Relaxed structures: Pnma Ca2Sn(100) on R3m Sb2TeSe2(0001)

3 cells of Ca2Sn(100) on 10 of Sb2TeSe2(0001), with [011] along [41-50]; the film is strained by +4.3% and −2.5% in the plane and −0.4% along its normal. The learned potential PET-MAD placed the film on the substrate, for up to three pairs of terminations. DFT then relaxed up to 6 Å on each side of the interface, with the rest of the substrate held and the rest of the film rigid, and the same atoms of each slab alone.

The interface (72 Ca, 60 Sb, 60 Se, 36 Sn and 30 Te atoms), relaxed in r2SCAN+rVV10:
258
Lattice="-2.0567 10.6871 0 -12.3404 -7.1247 0 0 0 64.8" pbc="T T F"
Se -12.335 -4.75 6.516
Se -10.279 -1.188 6.516
Se -6.165 -1.188 6.516
Se -12.335 2.375 6.516
Se -8.222 2.375 6.516
Se -4.108 2.375 6.516
Se -10.279 5.937 6.516
Se -6.165 5.937 6.516
Se -2.052 5.937 6.516
Se -4.108 9.499 6.516
Sb -10.281 -3.563 8.011
Sb -12.338 -0.001 8.011
Sb -8.225 0 8.011
Sb -4.111 0 8.011
Sb -14.395 3.562 8.011
Sb -10.281 3.562 8.011
Sb -6.168 3.562 8.011
Sb -2.054 3.562 8.011
Sb -8.225 7.124 8.011
Sb -4.111 7.124 8.011
Se -10.278 -5.935 9.842
Se -12.335 -2.372 9.842
Se -8.221 -2.373 9.842
Se -4.108 -2.373 9.842
Se -10.278 1.19 9.842
Se -6.165 1.19 9.842
Se -2.051 1.19 9.842
Se -8.221 4.752 9.842
Se -4.108 4.752 9.842
Se -2.051 8.315 9.842
Sb -12.34 -4.75 11.691
Sb -8.227 -4.75 11.691
Sb -10.284 -1.187 11.691
Sb -6.17 -1.187 11.691
Sb -2.057 -1.187 11.691
Sb -12.34 2.375 11.691
Sb -8.227 2.375 11.691
Sb -4.113 2.375 11.691
Sb -6.17 5.937 11.691
Sb -2.057 5.937 11.691
Te -10.284 -3.562 13.46
Te -6.17 -3.562 13.46
Te -12.34 0 13.46
Te -8.227 0 13.46
Te -4.114 0 13.46
Te 0 0 13.46
Te -10.284 3.562 13.46
Te -6.17 3.562 13.46
Te -2.057 3.562 13.46
Te -4.113 7.125 13.46
Se -10.284 -5.937 16.448
Se -12.34 -2.375 16.448
Se -8.227 -2.375 16.448
Se -4.113 -2.375 16.448
Se -10.284 1.188 16.448
Se -6.17 1.188 16.448
Se -2.057 1.188 16.448
Se -8.227 4.75 16.448
Se -4.114 4.75 16.448
Se -2.057 8.312 16.448
Sb -12.34 -4.75 17.955
Sb -8.227 -4.75 17.955
Sb -10.284 -1.187 17.955
Sb -6.17 -1.187 17.955
Sb -2.057 -1.187 17.955
Sb -12.34 2.375 17.955
Sb -8.227 2.375 17.955
Sb -4.113 2.375 17.955
Sb -6.17 5.937 17.955
Sb -2.057 5.937 17.955
Se -10.284 -3.562 19.762
Se -6.17 -3.562 19.762
Se -12.34 0 19.762
Se -8.227 0 19.762
Se -4.114 0 19.762
Se 0 0 19.762
Se -10.284 3.562 19.762
Se -6.17 3.562 19.762
Se -2.057 3.562 19.762
Se -4.113 7.125 19.762
Sb -10.284 -5.937 21.609
Sb -12.34 -2.375 21.609
Sb -8.227 -2.375 21.609
Sb -4.113 -2.375 21.609
Sb -10.284 1.188 21.609
Sb -6.17 1.188 21.609
Sb -2.057 1.188 21.609
Sb -8.227 4.75 21.609
Sb -4.114 4.75 21.609
Sb -2.057 8.312 21.609
Te -12.34 -4.75 23.379
Te -8.227 -4.75 23.379
Te -10.284 -1.187 23.379
Te -6.17 -1.187 23.379
Te -2.057 -1.187 23.379
Te -12.34 2.375 23.379
Te -8.227 2.375 23.379
Te -4.113 2.375 23.379
Te -6.17 5.937 23.379
Te -2.057 5.937 23.379
Se -10.284 -3.562 26.367
Se -6.17 -3.562 26.367
Se -12.34 0 26.367
Se -8.227 0 26.367
Se -4.114 0 26.367
Se 0 0 26.367
Se -10.284 3.562 26.367
Se -6.17 3.562 26.367
Se -2.057 3.562 26.367
Se -4.113 7.125 26.367
Sb -10.284 -5.937 27.874
Sb -12.34 -2.375 27.874
Sb -8.227 -2.375 27.874
Sb -4.113 -2.375 27.874
Sb -10.284 1.188 27.874
Sb -6.17 1.188 27.874
Sb -2.057 1.188 27.874
Sb -8.227 4.75 27.874
Sb -4.114 4.75 27.874
Sb -2.057 8.312 27.874
Se -4.095 9.496 29.623
Se -12.309 -4.776 29.696
Se -10.318 -1.182 29.684
Se -6.212 -1.21 29.681
Se -12.311 2.38 29.737
Se -8.223 2.358 29.724
Se -4.144 2.43 29.714
Se -6.15 5.956 29.704
Se -2.074 6.041 29.745
Se -10.266 5.908 29.76
Sb -10.361 -3.797 31.432
Sb -12.323 0.133 31.361
Sb -8.179 0.053 31.359
Sb -6.076 3.685 31.393
Sb -3.955 7.3 31.429
Sb -6.238 -3.554 31.517
Sb -1.992 3.343 31.637
Sb -3.9 0.118 31.663
Sb -10.368 3.569 31.723
Te -12.283 -2.417 33.228
Te -6.199 1.26 33.189
Te -4.059 4.85 33.243
Te -1.977 8.537 33.2
Te -8.309 -2.39 33.259
Te -4.219 -2.263 33.322
Sb -1.75 1.056 33.266
Te -10.311 -5.947 33.406
Te -10.203 1.167 33.367
Te -8.169 4.789 33.387
Ca -6.586 -0.984 35.396
Ca -12.344 -0.09 35.397
Ca -8.294 -4.716 35.617
Ca -4.198 8.253 35.557
Te -3.871 1.538 35.837
Ca -0.937 3.365 35.827
Ca -5.621 4.625 35.914
Sn -10.227 -2.308 37.021
Sn -7.351 7.182 37.121
Sn -2.609 5.917 37.171
Sn -11.252 3.191 37.256
Sn -1.526 0.595 37.352
Sn -6.418 1.836 37.407
Ca -9.342 0.721 37.682
Ca -14.002 1.822 38.018
Ca -4.415 -0.601 38.125
Ca -10.865 -5.036 38.763
Ca -8.243 4.443 38.785
Ca -3.386 3.176 38.87
Ca -7.661 -2.363 39.182
Ca -12.38 -1.255 39.256
Ca -4.836 7.037 39.283
Ca -11.284 2.549 40.376
Ca -1.69 0.171 40.535
Ca -6.503 1.353 40.502
Sn -4.553 -1.008 41.15
Sn -9.352 0.18 41.15
Sn -0.783 3.146 41.125
Sn -5.582 4.334 41.125
Sn -10.382 5.521 41.125
Sn -1.811 8.492 41.15
Ca -10.251 -2.814 41.87
Ca -2.709 5.498 41.87
Ca -7.508 6.685 41.87
Ca -11.328 -6.486 42.914
Ca -3.787 1.826 42.914
Ca -8.586 3.014 42.914
Ca -7.163 -1.052 43.298
Ca -11.962 0.136 43.298
Ca -4.421 8.448 43.298
Ca -8.238 -4.724 44.341
Ca -0.696 3.588 44.341
Ca -5.495 4.776 44.341
Sn -10.167 -2.374 45.085
Sn -1.599 0.597 45.061
Sn -6.398 1.784 45.061
Sn -11.197 2.972 45.061
Sn -2.626 5.938 45.085
Sn -7.425 7.126 45.085
Ca -4.468 -0.568 45.807
Ca -9.268 0.62 45.807
Ca -1.726 8.932 45.807
Ca -10.933 -5.209 46.85
Ca -3.392 3.103 46.85
Ca -8.191 4.291 46.85
Ca -7.556 -2.329 47.235
Ca -12.355 -1.141 47.235
Ca -4.814 7.171 47.235
Ca -1.681 0.156 48.277
Ca -6.48 1.343 48.277
Ca -11.279 2.531 48.277
Sn -4.553 -1.008 49.021
Sn -9.352 0.18 49.021
Sn -0.783 3.146 48.996
Sn -5.582 4.334 48.996
Sn -10.382 5.521 48.996
Sn -1.811 8.492 49.021
Ca -10.251 -2.814 49.741
Ca -2.709 5.498 49.741
Ca -7.508 6.685 49.741
Ca -11.328 -6.486 50.785
Ca -3.787 1.826 50.785
Ca -8.586 3.014 50.785
Ca -7.163 -1.052 51.17
Ca -11.962 0.136 51.17
Ca -4.421 8.448 51.17
Ca -8.238 -4.724 52.212
Ca -0.696 3.588 52.212
Ca -5.495 4.776 52.212
Sn -1.599 0.597 52.933
Sn -6.398 1.784 52.933
Sn -11.197 2.972 52.933
Sn -10.167 -2.374 52.957
Sn -2.626 5.938 52.957
Sn -7.425 7.126 52.957
Ca -4.462 -0.582 53.652
Ca -9.261 0.606 53.652
Ca -1.72 8.918 53.652
Ca -10.949 -5.25 54.719
Ca -3.408 3.062 54.719
Ca -8.207 4.25 54.719
Ca -7.57 -2.327 55.178
Ca -12.369 -1.14 55.178
Ca -4.827 7.172 55.178
Ca -1.703 -0.028 56.068
Ca -6.502 1.16 56.068
Ca -11.301 2.347 56.068
Sn -4.523 -1.094 56.826
Sn -9.322 0.094 56.826
Sn -1.781 8.406 56.826
Sn -0.861 3 57.113
Sn -5.66 4.188 57.113
Sn -10.459 5.375 57.113
Ca -10.258 -2.764 57.761
Ca -2.717 5.548 57.761
Ca -7.516 6.735 57.761
Ca -11.299 -6.487 58.291
Ca -3.758 1.825 58.291
Ca -8.557 3.012 58.291

The strained slab of Pnma Ca2Sn(100) alone (72 Ca and 36 Sn atoms), relaxed in r2SCAN+rVV10:
108
Lattice="-2.0567 10.6871 0 -12.3404 -7.1247 0 0 0 35.84" pbc="T T F"
Ca -7.36 -1.03 6.655
Ca -12.16 0.159 6.655
Ca -4.619 8.47 6.655
Ca -8.378 -4.745 7.174
Ca -0.835 3.567 7.176
Ca -5.633 4.753 7.174
Sn -10.252 -2.197 7.843
Sn -2.711 6.115 7.843
Sn -7.51 7.301 7.843
Sn -1.788 0.713 8.132
Sn -6.587 1.9 8.132
Sn -11.386 3.088 8.132
Ca -4.604 -0.347 8.867
Ca -9.403 0.841 8.867
Ca -1.861 9.154 8.866
Ca -11.078 -5.163 9.768
Ca -3.537 3.149 9.768
Ca -8.335 4.339 9.765
Ca -7.707 -2.26 10.238
Ca -12.506 -1.071 10.237
Ca -4.964 7.239 10.237
Ca -1.843 0.213 11.295
Ca -6.642 1.401 11.295
Ca -11.441 2.588 11.295
Sn -4.707 -0.968 12.03
Sn -9.506 0.219 12.03
Sn -0.937 3.186 12.005
Sn -5.736 4.373 12.005
Sn -10.535 5.561 12.005
Sn -1.964 8.531 12.03
Ca -10.404 -2.775 12.75
Ca -2.863 5.537 12.75
Ca -7.662 6.725 12.75
Ca -11.481 -6.446 13.794
Ca -3.94 1.866 13.794
Ca -8.739 3.053 13.794
Ca -7.316 -1.013 14.179
Ca -12.115 0.175 14.179
Ca -4.574 8.487 14.179
Ca -8.391 -4.684 15.221
Ca -0.849 3.628 15.221
Ca -5.649 4.815 15.221
Sn -1.752 0.636 15.942
Sn -6.551 1.823 15.942
Sn -11.351 3.011 15.942
Sn -10.32 -2.334 15.966
Sn -2.779 5.978 15.966
Sn -7.578 7.165 15.966
Ca -4.622 -0.528 16.687
Ca -9.421 0.659 16.687
Ca -1.879 8.971 16.687
Ca -11.086 -5.169 17.73
Ca -3.545 3.143 17.73
Ca -8.344 4.33 17.73
Ca -7.709 -2.289 18.116
Ca -12.508 -1.102 18.116
Ca -4.967 7.211 18.116
Ca -1.835 0.195 19.158
Ca -6.634 1.383 19.158
Ca -11.433 2.57 19.158
Sn -4.707 -0.968 19.902
Sn -9.506 0.219 19.902
Sn -0.937 3.186 19.877
Sn -5.736 4.373 19.877
Sn -10.535 5.561 19.877
Sn -1.964 8.531 19.902
Ca -10.404 -2.775 20.622
Ca -2.863 5.537 20.622
Ca -7.662 6.725 20.622
Ca -11.481 -6.446 21.666
Ca -3.94 1.866 21.666
Ca -8.739 3.053 21.666
Ca -7.316 -1.013 22.05
Ca -12.115 0.175 22.05
Ca -4.574 8.487 22.05
Ca -8.391 -4.684 23.093
Ca -0.849 3.628 23.093
Ca -5.649 4.815 23.093
Sn -10.32 -2.334 23.837
Sn -1.752 0.636 23.814
Sn -6.551 1.823 23.814
Sn -11.351 3.011 23.814
Sn -2.779 5.978 23.837
Sn -7.578 7.165 23.837
Ca -4.615 -0.542 24.533
Ca -9.415 0.645 24.533
Ca -1.873 8.957 24.533
Ca -11.103 -5.21 25.599
Ca -3.561 3.102 25.599
Ca -8.36 4.289 25.599
Ca -7.723 -2.288 26.058
Ca -12.522 -1.101 26.058
Ca -4.981 7.212 26.058
Ca -1.856 0.012 26.949
Ca -6.655 1.199 26.949
Ca -11.454 2.386 26.949
Sn -4.676 -1.054 27.706
Sn -9.475 0.133 27.706
Sn -1.934 8.445 27.706
Sn -1.014 3.04 27.993
Sn -5.813 4.227 27.993
Sn -10.612 5.415 27.993
Ca -10.411 -2.725 28.641
Ca -2.87 5.587 28.641
Ca -7.669 6.775 28.641
Ca -11.452 -6.448 29.172
Ca -3.911 1.864 29.172
Ca -8.71 3.052 29.172
